Relaxed point defects in BaSm2WON4 (I4/mcm)

Each is one defect in a periodic cell, named by the atoms that it adds and removes. Nearby atoms may have rearranged, and its site needn't be the most stable one. Unless it was free, the lattice is the bulk crystal's, which may come from another functional.

W in place of one N atom (Ba8N31O8Sm16W9, charge -2, atomic moments summing to 0.9 μB), loosely relaxed in r2SCAN:
72
Lattice="-6.9635 -6.9635 0 6.9635 -6.9635 0 0 0 11.3962" pbc="T T T"
Sm 2.324 -5.686 0.004
Sm 4.695 -8.267 0.102
O -3.349 -3.656 0.055
N -1.16 -9.74 1.388
N 4.345 -6.12 1.435
N 0.963 -4.44 1.55
N 0.887 -11.703 1.649
N -4.504 -7.964 1.562
N -2.486 -5.998 1.678
N -0.967 -2.395 1.766
W 2.048 -8.625 2.356
W 0.007 -10.441 2.657
W -3.505 -7.036 2.839
Ba 3.516 -3.523 2.809
Ba -0.009 -13.912 2.923
Ba -0.088 -6.795 2.902
W 0.093 -3.426 2.867
W 3.541 -6.915 2.989
Ba -3.222 -3.687 3.004
N -2.445 -8.08 3.931
N 0.989 -9.363 3.999
N 1.136 -2.438 4.042
N 2.502 -5.785 4.106
N -0.883 -4.415 4.143
N -0.883 -11.304 4.191
N -4.41 -6.048 4.163
N 4.609 -7.728 4.345
Sm -1.18 -9.201 5.607
Sm 2.344 -8.24 5.607
Sm 1.206 -11.692 5.686
O -3.453 -10.399 5.733
O 3.498 -10.418 5.684
Sm -4.683 -8.195 5.715
O -0.097 -6.897 5.67
Sm 4.696 -5.618 5.654
Sm 1.286 -4.708 5.698
O -6.816 -6.972 5.753
Sm -2.204 -5.703 5.756
Sm -1.17 -2.149 5.761
N -2.529 -7.879 7.202
N 2.513 -6.045 7.244
N -0.971 -11.478 7.344
N 0.992 -9.466 7.262
N 0.978 -2.475 7.326
N -4.521 -5.879 7.421
N -1.062 -4.461 7.372
N 4.545 -8.057 7.473
Ba -0.008 -6.951 8.444
W -0.016 -10.426 8.519
W -3.501 -6.954 8.528
W 3.483 -6.977 8.549
Ba 3.479 -3.497 8.506
Ba 3.463 -10.435 8.59
Ba 6.95 -6.952 8.574
W -0.006 -3.496 8.562
N -1.085 -9.355 9.621
N -4.486 -7.993 9.737
N 4.455 -5.889 9.684
N 1.002 -4.583 9.668
N 0.937 -11.376 9.842
N 2.48 -7.906 9.842
N -2.501 -5.977 9.75
N -0.955 -2.557 9.877
Sm 0.909 -9.007 11.25
O -0.251 -7.018 11.334
O 3.341 -3.48 11.338
Sm -1.203 -11.825 11.388
Sm -2.393 -8.264 11.352
O 6.887 -7.034 11.366
Sm -4.691 -5.625 11.395
Sm -1.234 -4.803 11.357
Sm 1.19 -2.227 11.387

W in place of one Ba atom (Ba7N32O8Sm16W9, charge +4), loosely relaxed in r2SCAN:
72
Lattice="-6.9635 -6.9635 0 6.9635 -6.9635 0 0 0 11.3962" pbc="T T T"
O -0.019 -6.971 0.009
O -3.48 -3.49 0.062
O 3.454 -3.501 0.066
N -0.863 -9.706 1.484
N 2.718 -7.804 1.485
N -2.743 -6.113 1.493
N 0.831 -4.249 1.499
W 6.953 -6.956 1.749
N 0.846 -12.129 1.918
N -5.171 -7.814 1.907
N 5.156 -6.12 1.914
N -0.844 -1.804 1.896
Ba -0.011 -6.966 2.803
W -0.027 -10.663 2.872
Ba 3.468 -10.449 2.851
W -3.711 -6.951 2.874
W 3.688 -6.985 2.874
Ba 3.47 -3.483 2.853
W 0.006 -3.265 2.874
N 1.06 -9.536 3.819
N -2.587 -8.045 3.815
N 2.572 -5.896 3.836
N -1.086 -4.385 3.831
N 4.249 -8.077 4.243
N -1.102 -11.231 4.258
N -4.269 -5.874 4.265
N 1.098 -2.717 4.254
O -0.023 -6.937 5.538
Sm -1.352 -9.18 5.624
Sm 2.207 -8.304 5.627
Sm -2.212 -5.638 5.636
Sm 1.308 -4.765 5.635
Sm 1.215 -11.75 5.743
O 3.469 -10.436 5.744
Sm -4.806 -8.186 5.732
Sm 4.752 -5.719 5.743
O 3.495 -3.503 5.746
Sm -1.25 -2.189 5.738
O 6.961 -6.962 5.758
N 0.88 -9.567 7.155
N -2.624 -7.871 7.16
N 2.584 -6.059 7.173
N -0.932 -4.356 7.177
N -1.089 -11.571 7.55
N 4.579 -8.041 7.53
N -4.625 -5.895 7.549
N 1.057 -2.365 7.531
Ba -0.017 -6.961 8.355
Ba 3.467 -10.452 8.483
W -0.045 -10.435 8.544
W 3.453 -7 8.546
W -3.489 -6.939 8.545
W 0.017 -3.491 8.547
Ba 3.465 -3.486 8.482
Ba 6.945 -6.966 8.598
N -1.094 -9.336 9.633
N 2.35 -8.053 9.622
N -2.386 -5.898 9.634
N 1.059 -4.597 9.63
N 0.877 -11.283 9.978
N -4.341 -7.865 9.974
N 4.309 -6.089 9.983
N -0.9 -2.63 9.975
O -0.01 -13.905 11.318
Sm -1.376 -11.567 11.287
Sm 1.215 -9.1 11.337
Sm 4.593 -8.323 11.305
Sm -2.155 -8.191 11.338
Sm 2.13 -5.725 11.331
Sm -4.614 -5.606 11.29
Sm -1.255 -4.817 11.329
Sm 1.345 -2.359 11.308

W in place of one Ba atom (Ba7N32O8Sm16W9, charge +3, atomic moments summing to 0.9 μB), loosely relaxed in r2SCAN:
72
Lattice="-6.9635 -6.9635 0 6.9635 -6.9635 0 0 0 11.3962" pbc="T T T"
O -0.014 -6.977 -0.001
O -3.468 -3.497 0.051
O 3.46 -3.497 0.072
N -0.875 -9.674 1.469
N 2.727 -7.805 1.478
N -2.748 -6.127 1.484
N 0.845 -4.282 1.478
N -0.854 -1.903 1.84
W -0.007 -13.909 1.863
N 0.879 -12.024 1.867
N -5.177 -7.82 1.958
N 5.155 -6.112 1.958
Ba 3.466 -10.447 2.834
Ba -0.014 -6.964 2.794
Ba 3.467 -3.485 2.848
W -0.016 -10.636 2.86
W 3.683 -6.987 2.879
W -3.707 -6.95 2.88
W -0.006 -3.294 2.858
N 1.069 -9.506 3.812
N -2.589 -8.047 3.829
N 2.564 -5.897 3.837
N -1.106 -4.413 3.815
N -1.074 -11.229 4.264
N 4.242 -8.08 4.251
N -4.268 -5.868 4.264
N 1.065 -2.721 4.261
O -0.021 -6.945 5.54
Sm -1.357 -9.178 5.623
Sm 2.203 -8.297 5.625
Sm -2.219 -5.637 5.632
Sm 1.314 -4.764 5.633
Sm 1.225 -11.728 5.735
O 3.447 -10.448 5.748
Sm -4.815 -8.184 5.726
Sm 4.764 -5.72 5.74
O 3.489 -3.51 5.738
Sm -1.237 -2.187 5.726
O -0.003 -0.015 5.747
N 0.881 -9.561 7.153
N -2.636 -7.878 7.164
N 2.597 -6.068 7.162
N -0.926 -4.349 7.157
N -1.081 -11.573 7.534
N 4.597 -8.043 7.537
N -4.629 -5.894 7.543
N 1.061 -2.358 7.527
Ba -0.019 -6.964 8.354
Ba 3.47 -10.453 8.492
W -0.048 -10.431 8.538
W 3.463 -7 8.547
W -3.497 -6.94 8.55
W 0.023 -3.494 8.537
Ba 3.464 -3.487 8.492
Ba 6.947 -6.963 8.625
N -1.104 -9.33 9.607
N 2.356 -8.048 9.619
N -2.376 -5.906 9.62
N 1.067 -4.616 9.59
N 0.884 -11.266 9.968
N -4.357 -7.865 9.977
N 4.319 -6.069 9.971
N -0.901 -2.648 9.968
Sm -1.336 -11.591 11.318
Sm 1.229 -9.111 11.345
Sm 4.641 -8.303 11.328
Sm -2.158 -8.2 11.338
Sm 2.125 -5.715 11.327
Sm -4.668 -5.619 11.321
Sm -1.275 -4.803 11.333
O 6.93 -6.944 11.359
Sm 1.296 -2.329 11.351

W in place of one Sm atom (Ba8N32O8Sm15W9, charge +3), loosely relaxed in r2SCAN:
72
Lattice="-6.9635 -6.9635 0 6.9635 -6.9635 0 0 0 11.3962" pbc="T T T"
O 0.05 -13.811 0.025
Sm -2.272 -8.381 0.033
Sm 2.399 -5.427 0.007
Sm -1.357 -4.501 0.002
O 3.402 -3.427 0.011
O 0.256 -8.074 0.052
W 1.787 -9.077 0.217
N 1.062 -10.723 1.145
N -4.388 -7.877 1.467
N -0.982 -2.535 1.549
N 2.508 -8.128 1.615
N 4.396 -5.997 1.591
N -2.375 -5.877 1.703
N 0.942 -4.642 1.678
N -1.287 -9.36 1.99
W -0.01 -10.347 2.807
W -3.493 -6.888 2.802
W 0.006 -3.507 2.84
Ba 0.004 -0.049 2.803
Ba -0.042 -6.958 2.914
W 3.478 -6.98 2.867
Ba -3.43 -3.467 2.932
Ba 3.459 -3.484 2.942
N -4.65 -5.783 3.727
N -0.874 -11.587 3.882
N 1.056 -2.44 3.915
N 4.573 -7.925 3.979
N 0.895 -9.395 4.127
N 2.542 -6.002 4.132
N -0.969 -4.374 4.193
N -2.66 -7.79 4.251
Sm 1.263 -11.674 5.619
Sm 4.786 -5.684 5.641
O 3.391 -10.387 5.677
Sm -1.28 -9.13 5.724
Sm -4.788 -8.225 5.675
O -0.034 -6.9 5.714
Sm -2.216 -5.73 5.747
O 3.545 -3.55 5.69
Sm -1.24 -2.22 5.688
O 0.021 -0.117 5.656
Sm 2.191 -8.208 5.778
Sm 1.218 -4.784 5.761
N -0.879 -11.399 7.123
N -4.394 -6.038 7.165
N 0.946 -2.639 7.215
N 4.392 -7.922 7.276
N 1.009 -9.291 7.479
N -2.391 -7.998 7.479
N 2.336 -6.027 7.517
N -1.097 -4.563 7.493
Ba 6.956 -6.969 8.412
W -0.01 -10.472 8.51
Ba 3.445 -10.473 8.506
W -3.497 -6.975 8.545
Ba 3.461 -3.52 8.45
W 3.434 -7.035 8.603
W -0.041 -3.512 8.568
Ba -0.032 -7.024 8.725
N 0.964 -11.591 9.624
N -4.608 -8.009 9.614
N -1.209 -9.751 9.733
N 4.497 -5.992 9.718
N -1.038 -2.401 9.697
N -2.619 -6.005 9.934
N 0.833 -4.5 9.925
N 2.588 -8.097 10.019
Sm -1.068 -11.627 11.266
Sm -4.728 -5.712 11.326
O 3.444 -10.273 11.363
Sm 4.874 -8.056 11.364
Sm 1.246 -2.145 11.361

W in place of one Sm atom (Ba8N32O8Sm15W9, charge +2, atomic moments summing to 0.8 μB), loosely relaxed in r2SCAN:
72
Lattice="-6.9635 -6.9635 0 6.9635 -6.9635 0 0 0 11.3962" pbc="T T T"
O 0.054 -13.813 0.02
Sm -2.278 -8.385 0.03
O 0.252 -8.098 0.033
Sm 2.421 -5.481 0.014
Sm -1.355 -4.491 0
O 3.399 -3.434 0.01
W 1.772 -9.11 0.194
N 1.044 -10.796 1.21
N -4.389 -7.87 1.471
N 2.561 -8.1 1.563
N 4.419 -5.979 1.552
N -1 -2.533 1.552
N -2.368 -5.87 1.716
N 0.928 -4.63 1.662
N -1.3 -9.361 1.987
W -0.019 -10.342 2.818
W -3.479 -6.894 2.809
W -0.003 -3.501 2.835
Ba 0.008 -0.029 2.799
Ba -0.023 -6.965 2.906
W 3.483 -6.991 2.86
Ba -3.448 -3.457 2.933
Ba 3.456 -3.495 2.934
N -4.622 -5.802 3.766
N -0.867 -11.577 3.928
N 1.055 -2.435 3.907
N 4.593 -7.911 3.984
N 0.895 -9.384 4.132
N 2.546 -5.998 4.123
N -0.963 -4.376 4.197
N -2.642 -7.801 4.251
Sm 1.251 -11.668 5.628
Sm 4.779 -5.698 5.636
O 3.4 -10.384 5.679
Sm -1.272 -9.146 5.717
Sm -4.785 -8.226 5.673
O -0.03 -6.893 5.712
Sm -2.222 -5.735 5.744
O 3.533 -3.535 5.688
Sm -1.238 -2.216 5.688
O 0.033 -0.113 5.662
Sm 2.198 -8.199 5.768
Sm 1.216 -4.786 5.753
N -0.893 -11.417 7.14
N -4.396 -6.027 7.182
N 0.928 -2.637 7.206
N 4.411 -7.923 7.274
N 0.985 -9.307 7.448
N -2.393 -7.985 7.463
N 2.342 -6.025 7.496
N -1.105 -4.572 7.502
Ba 6.957 -6.965 8.427
Ba 3.458 -3.52 8.448
W -0.023 -10.473 8.514
Ba 3.437 -10.457 8.505
W -3.493 -6.977 8.55
W 3.449 -7.019 8.595
W -0.047 -3.516 8.57
Ba -0.02 -7.026 8.716
N 0.974 -11.567 9.635
N -4.602 -8.034 9.602
N -1.224 -9.731 9.716
N 4.513 -5.964 9.715
N -1.042 -2.417 9.713
N -2.608 -6.026 9.948
N 0.841 -4.507 9.914
N 2.621 -8.042 10.017
Sm -1.098 -11.626 11.292
O 3.401 -10.311 11.349
Sm -4.751 -5.689 11.35
Sm 4.835 -8.016 11.379
Sm 1.248 -2.152 11.366

One Sm vacancy (Ba16N64O16Sm31W16, charge -3), relaxed in r2SCAN:
143
Lattice="-13.9271 0 0 0 -13.9271 0 -6.9635 -6.9635 11.3962" pbc="T T T"
Sm -8.158 -11.734 0.001
Sm -1.138 -11.582 0
O -10.206 -10.633 -0.001
O -3.602 -10.468 -0.001
Sm -5.711 -9.155 -0.001
Sm -9.355 -8.318 0.005
Sm -2.083 -8.201 0.003
O -6.883 -6.914 0
O -0.187 -6.723 0.001
Sm -8.229 -4.756 0.001
Sm -1.286 -4.677 0
O -10.404 -3.413 0.001
O -3.52 -3.446 0
Sm -12.639 -2.227 0
Sm -5.699 -2.216 0
Sm -9.199 -1.243 0.004
Sm -2.181 -1.199 0.006
O -0.018 -0.12 0
O -6.93 -0.039 0
N -4.475 -14.918 1.646
N -9.378 -12.976 1.649
N -2.471 -12.917 1.621
N -5.984 -11.458 1.645
N -7.959 -9.417 1.633
N -4.49 -7.942 1.642
N -9.42 -5.938 1.618
N -2.534 -5.894 1.647
N -12.892 -4.482 1.64
N -7.945 -2.464 1.645
N -1.005 -2.507 1.638
N -11.422 -1.01 1.641
N -13.037 -11.602 1.672
N -1.156 -9.561 1.672
N -11.394 -7.912 1.683
N -5.94 -4.466 1.65
W -3.468 -13.91 2.848
W -13.945 -10.466 2.826
Ba -10.492 -10.41 2.79
W -6.981 -10.438 2.849
Ba -13.89 -7.009 2.787
Ba -6.957 -6.954 2.834
W -13.916 -3.502 2.85
Ba -10.437 -3.477 2.835
Ba -13.923 -13.943 2.854
W -10.429 -13.926 2.854
Ba -6.946 -13.929 2.856
Ba -3.498 -10.442 2.854
W -10.412 -6.928 2.865
W -3.483 -6.944 2.853
W -6.958 -3.478 2.858
Ba -3.485 -3.466 2.856
N -12.926 -9.444 4.037
N -5.965 -16.412 4.098
N -16.397 -14.911 4.074
N -9.451 -14.924 4.097
N -11.427 -12.901 4.061
N -4.472 -12.907 4.067
N -14.911 -11.433 4.108
N -7.989 -11.429 4.072
N -5.978 -9.436 4.072
N -9.443 -7.97 4.097
N -16.39 -7.935 4.074
N -11.46 -5.956 4.089
N -4.484 -5.959 4.087
N -14.909 -4.509 4.073
N -7.966 -4.488 4.067
N -12.915 -2.499 4.072
O -10.448 -17.392 5.703
O -3.484 -17.399 5.698
Sm -15.187 -16.16 5.705
Sm -8.207 -16.154 5.716
Sm -11.7 -15.184 5.699
Sm -4.729 -15.179 5.731
O -13.909 -13.932 5.694
O -6.955 -13.928 5.698
Sm -16.152 -12.667 5.688
Sm -9.196 -12.678 5.699
Sm -12.673 -11.691 5.681
Sm -5.716 -11.707 5.712
O -10.447 -10.437 5.698
O -3.483 -10.428 5.696
Sm -15.166 -9.19 5.674
Sm -8.222 -9.196 5.685
Sm -11.693 -8.214 5.667
Sm -4.735 -8.221 5.698
O -13.915 -6.966 5.699
O -6.945 -6.966 5.702
Sm -16.161 -5.714 5.698
Sm -9.188 -5.704 5.709
Sm -12.68 -4.744 5.692
Sm -5.713 -4.727 5.722
N -14.955 -18.391 7.325
N -12.944 -16.399 7.325
N -16.401 -14.944 7.309
N -9.417 -14.908 7.336
N -11.442 -12.934 7.3
N -4.488 -12.927 7.301
N -7.948 -11.471 7.325
N -14.931 -11.449 7.328
N -5.954 -9.461 7.323
N -12.93 -9.446 7.301
N -16.402 -7.966 7.309
N -9.426 -7.955 7.329
N -11.429 -5.952 7.323
N -18.38 -5.947 7.323
N -7.95 -4.467 7.288
N -5.961 -16.408 7.361
W -13.948 -17.399 8.548
Ba -10.461 -17.405 8.544
W -17.372 -13.895 8.532
W -10.443 -13.911 8.543
W -6.955 -10.463 8.547
W -13.923 -10.44 8.539
Ba -10.447 -10.428 8.541
W -17.388 -6.965 8.543
Ba -13.91 -6.967 8.541
Ba -6.959 -6.98 8.542
W -10.427 -6.95 8.549
Ba -17.455 -17.374 8.607
W -6.984 -17.427 8.57
Ba -6.926 -13.973 8.61
Ba -13.921 -13.919 8.561
Ba -17.398 -10.44 8.562
N -6.08 -18.565 9.725
N -8.12 -16.519 9.724
N -18.356 -14.876 9.716
N -9.495 -12.859 9.748
N -14.913 -9.424 9.747
N -16.339 -6.015 9.749
N -9.432 -19.881 9.774
N -12.953 -18.415 9.758
N -14.927 -16.373 9.758
N -11.453 -14.906 9.755
N -16.381 -12.9 9.776
N -19.861 -11.439 9.763
N -12.908 -11.426 9.751
N -7.975 -9.464 9.751
N -18.383 -7.975 9.756
N -11.435 -7.955 9.753
Sm -11.644 -19.59 11.392
Sm -18.649 -19.497 11.394
Sm -18.748 -12.82 11.392
Sm -11.684 -12.68 11.393

N in place of one O atom (Ba16N65O15Sm32W16, charge -1), relaxed in r2SCAN:
144
Lattice="-13.9271 0 0 0 -13.9271 0 -6.9635 -6.9635 11.3962" pbc="T T T"
Sm -9.197 -8.216 0
Sm -2.23 -8.235 0
Sm -2.167 -1.208 0
N -4.491 -14.917 1.629
N -9.436 -12.933 1.632
N -2.511 -12.895 1.64
N -5.964 -11.451 1.63
N -12.895 -11.42 1.641
N -14.916 -9.438 1.629
N -7.956 -9.443 1.625
N -11.448 -7.958 1.625
N -4.488 -7.957 1.627
N -9.44 -5.966 1.629
N -2.48 -5.966 1.626
N -12.931 -4.495 1.634
N -5.964 -4.49 1.631
N -7.956 -2.482 1.623
N -1.027 -2.515 1.634
N -11.418 -1.027 1.637
W -10.44 -13.929 2.849
Ba -6.964 -13.926 2.842
W -3.49 -13.921 2.849
W -13.922 -10.44 2.849
Ba -10.447 -10.447 2.84
W -6.963 -10.448 2.845
Ba -3.481 -10.446 2.84
Ba -13.927 -6.963 2.843
W -10.448 -6.962 2.845
Ba -6.963 -6.963 2.845
W -3.482 -6.962 2.845
W -13.93 -3.49 2.848
Ba -10.447 -3.481 2.84
W -6.962 -3.482 2.845
Ba -3.481 -3.481 2.839
Ba -13.927 -13.927 2.852
N -12.935 -16.407 4.071
N -5.961 -16.41 4.066
N -16.41 -14.916 4.074
N -9.441 -14.924 4.075
N -11.451 -12.932 4.068
N -4.493 -12.924 4.069
N -14.918 -11.448 4.072
N -7.964 -11.446 4.067
N -5.959 -9.45 4.065
N -12.926 -9.439 4.072
N -9.452 -7.964 4.068
N -2.486 -7.962 4.07
N -11.448 -5.959 4.065
N -4.481 -5.957 4.062
N -14.926 -4.49 4.072
N -7.966 -4.478 4.065
Sm -15.182 -16.154 5.691
Sm -8.212 -16.156 5.692
Sm -11.699 -15.183 5.694
Sm -4.734 -15.178 5.692
O -13.928 -13.927 5.719
O -6.964 -13.928 5.694
Sm -16.155 -12.671 5.695
Sm -9.193 -12.677 5.693
Sm -12.673 -11.7 5.699
Sm -5.714 -11.699 5.699
O -10.446 -10.445 5.694
O -3.482 -10.445 5.694
Sm -15.176 -9.192 5.689
Sm -8.218 -9.19 5.689
Sm -11.697 -8.214 5.695
Sm -4.736 -8.219 5.693
O -13.927 -6.963 5.694
O -6.964 -6.963 5.669
Sm -16.156 -5.713 5.696
Sm -9.191 -5.707 5.693
Sm -12.678 -4.736 5.696
Sm -5.709 -4.736 5.696
O -10.446 -3.482 5.694
O -3.482 -3.482 5.694
N -12.926 -16.412 7.322
N -5.965 -16.4 7.316
N -16.41 -14.933 7.325
N -9.442 -14.932 7.325
N -11.438 -12.927 7.319
N -4.479 -12.928 7.319
N -7.965 -11.452 7.317
N -14.932 -11.44 7.322
N -12.927 -9.444 7.321
N -5.974 -9.443 7.315
N -16.398 -7.967 7.32
N -9.441 -7.957 7.318
N -11.45 -5.966 7.313
N -4.48 -5.975 7.312
N -14.931 -4.481 7.322
N -7.956 -4.482 7.316
Ba -17.41 -17.41 8.548
W -13.929 -17.409 8.543
Ba -10.444 -17.409 8.548
W -6.961 -17.401 8.54
W -17.409 -13.929 8.543
Ba -13.928 -13.928 8.542
W -10.443 -13.929 8.543
Ba -6.964 -13.927 8.545
Ba -17.41 -10.444 8.547
W -13.928 -10.443 8.542
Ba -10.445 -10.444 8.547
W -6.969 -10.45 8.539
W -17.402 -6.969 8.539
Ba -13.927 -6.964 8.545
W -10.451 -6.961 8.539
Ba -6.964 -6.964 8.536
N -9.472 -19.861 9.75
N -7.998 -9.468 9.744
N -18.382 -7.997 9.746
N -19.863 -18.378 9.751
N -12.935 -18.408 9.765
N -14.927 -16.401 9.756
N -7.958 -16.396 9.756
N -18.41 -14.925 9.761
N -11.451 -14.924 9.759
N -16.403 -12.933 9.76
N -9.443 -12.933 9.762
N -5.976 -11.451 9.762
N -12.935 -11.448 9.762
N -14.927 -9.44 9.758
N -11.455 -7.956 9.757
N -16.401 -5.974 9.761
Sm -18.721 -19.68 11.389
Sm -11.692 -19.631 11.389
Sm -15.197 -18.664 11.392
Sm -8.169 -18.728 11.392
O -17.385 -17.366 11.392
O -10.492 -17.382 11.392
Sm -19.634 -16.16 11.392
Sm -12.676 -16.159 11.392
O -13.928 -13.927 11.392
O -6.964 -13.927 11.392
Sm -18.662 -12.655 11.389
Sm -11.694 -12.674 11.388
Sm -15.178 -11.696 11.391
Sm -8.221 -11.693 11.391
O -17.363 -10.471 11.391
O -10.471 -10.49 11.39
Sm -12.656 -9.19 11.392
Sm -19.684 -9.126 11.392
Sm -16.162 -8.223 11.395
O -13.928 -6.963 11.392
N -6.965 -6.964 11.392

Ba in place of one Sm atom (Ba17N64O16Sm31W16, charge -1), relaxed in r2SCAN:
144
Lattice="-13.9271 0 0 0 -13.9271 0 -6.9635 -6.9635 11.3962" pbc="T T T"
Sm -9.143 -8.151 0.001
Sm -2.268 -8.243 0
Sm -2.229 -1.265 0
Sm -9.188 -1.247 0
N -9.421 -12.953 1.642
N -2.493 -12.935 1.624
N -5.976 -11.446 1.633
N -7.949 -9.412 1.627
N -4.476 -7.965 1.62
N -9.373 -5.896 1.645
N -2.501 -5.945 1.638
N -12.886 -4.471 1.635
N -5.953 -4.478 1.634
N -7.954 -2.478 1.628
N -0.996 -2.502 1.627
N -11.447 -0.994 1.62
N -4.489 -1.006 1.627
N -13.009 -11.573 1.681
N -1.123 -9.531 1.679
N -11.34 -7.87 1.674
W -10.446 -13.926 2.85
Ba -6.966 -13.926 2.849
W -3.489 -13.932 2.846
Ba -10.457 -10.422 2.829
W -6.974 -10.438 2.845
Ba -13.902 -6.975 2.83
W -3.481 -6.964 2.849
W -13.917 -3.495 2.846
Ba -3.481 -3.486 2.849
Ba -13.938 -13.952 2.858
W -13.974 -10.494 2.861
Ba -3.507 -10.458 2.86
Ba -6.934 -6.956 2.854
W -10.374 -6.892 2.878
Ba -10.439 -3.456 2.851
W -6.958 -3.48 2.852
N -12.942 -9.463 4.042
N -5.957 -16.406 4.07
N -9.449 -14.927 4.071
N -2.488 -14.931 4.067
N -11.435 -12.917 4.074
N -4.492 -12.929 4.062
N -14.948 -11.469 4.108
N -7.984 -11.434 4.062
N -5.967 -9.45 4.07
N -16.405 -7.948 4.081
N -9.417 -7.942 4.098
N -4.484 -5.96 4.063
N -11.433 -5.933 4.089
N -14.913 -4.506 4.062
N -7.954 -4.475 4.08
N -12.93 -2.487 4.071
O -10.453 -17.394 5.696
O -3.484 -17.405 5.698
Sm -15.175 -16.157 5.691
Sm -8.219 -16.16 5.697
Sm -11.696 -15.18 5.694
Sm -4.74 -15.187 5.708
O -13.907 -13.934 5.692
O -6.96 -13.93 5.698
Sm -16.165 -12.684 5.697
Sm -9.195 -12.677 5.694
Sm -12.677 -11.703 5.692
Sm -5.711 -11.697 5.699
O -10.449 -10.442 5.689
O -3.489 -10.429 5.693
Sm -15.184 -9.197 5.685
Sm -8.213 -9.194 5.691
Sm -11.702 -8.223 5.679
Sm -4.732 -8.217 5.694
O -13.923 -6.968 5.69
O -6.945 -6.97 5.696
Sm -16.159 -5.714 5.694
Sm -9.2 -5.719 5.694
Sm -12.676 -4.735 5.697
Sm -5.715 -4.74 5.703
N -14.948 -18.396 7.325
N -12.933 -16.409 7.321
N -5.988 -16.432 7.333
N -16.37 -14.909 7.295
N -9.436 -14.919 7.315
N -11.443 -12.931 7.32
N -4.458 -12.899 7.292
N -7.952 -11.466 7.325
N -14.928 -11.444 7.321
N -12.929 -9.445 7.312
N -5.968 -9.448 7.319
N -16.405 -7.971 7.324
N -9.446 -7.974 7.327
N -11.449 -5.972 7.321
N -4.464 -5.964 7.307
N -7.992 -4.508 7.289
W -7.014 -17.456 8.527
W -13.941 -17.399 8.543
Ba -10.471 -17.421 8.53
W -17.338 -13.863 8.511
Ba -13.9 -13.922 8.538
W -10.443 -13.93 8.54
W -6.957 -10.456 8.542
Ba -17.403 -10.421 8.539
W -13.926 -10.442 8.538
Ba -10.445 -10.449 8.539
W -17.408 -6.968 8.539
Ba -13.93 -6.965 8.538
W -10.451 -6.972 8.543
Ba -6.976 -6.99 8.531
Ba -17.421 -17.388 8.555
Ba -6.941 -13.941 8.555
N -6.048 -18.532 9.707
N -8.088 -16.488 9.708
N -18.324 -14.856 9.679
N -16.384 -5.993 9.749
N -12.947 -18.404 9.762
N -14.922 -16.372 9.756
N -11.439 -14.93 9.768
N -16.354 -12.88 9.776
N -9.464 -12.912 9.751
N -19.858 -11.432 9.758
N -12.924 -11.437 9.761
N -7.967 -9.461 9.756
N -14.925 -9.437 9.756
N -18.41 -7.962 9.767
N -11.454 -7.975 9.757
N -9.458 -5.977 9.77
Sm -18.677 -19.666 11.388
Sm -11.71 -19.638 11.388
Sm -15.196 -18.663 11.392
Sm -8.222 -18.674 11.392
O -17.284 -17.577 11.392
O -10.504 -17.425 11.392
Ba -19.691 -16.211 11.394
Sm -12.677 -16.167 11.393
O -13.917 -13.926 11.393
O -7.087 -13.781 11.392
Sm -11.69 -12.668 11.39
Sm -18.618 -12.633 11.388
Sm -15.156 -11.67 11.394
Sm -8.212 -11.715 11.391
O -17.406 -10.433 11.392
O -10.462 -10.442 11.392
Sm -19.648 -9.192 11.394
Sm -12.675 -9.192 11.393
O -13.921 -6.979 11.392
O -6.988 -7.024 11.392
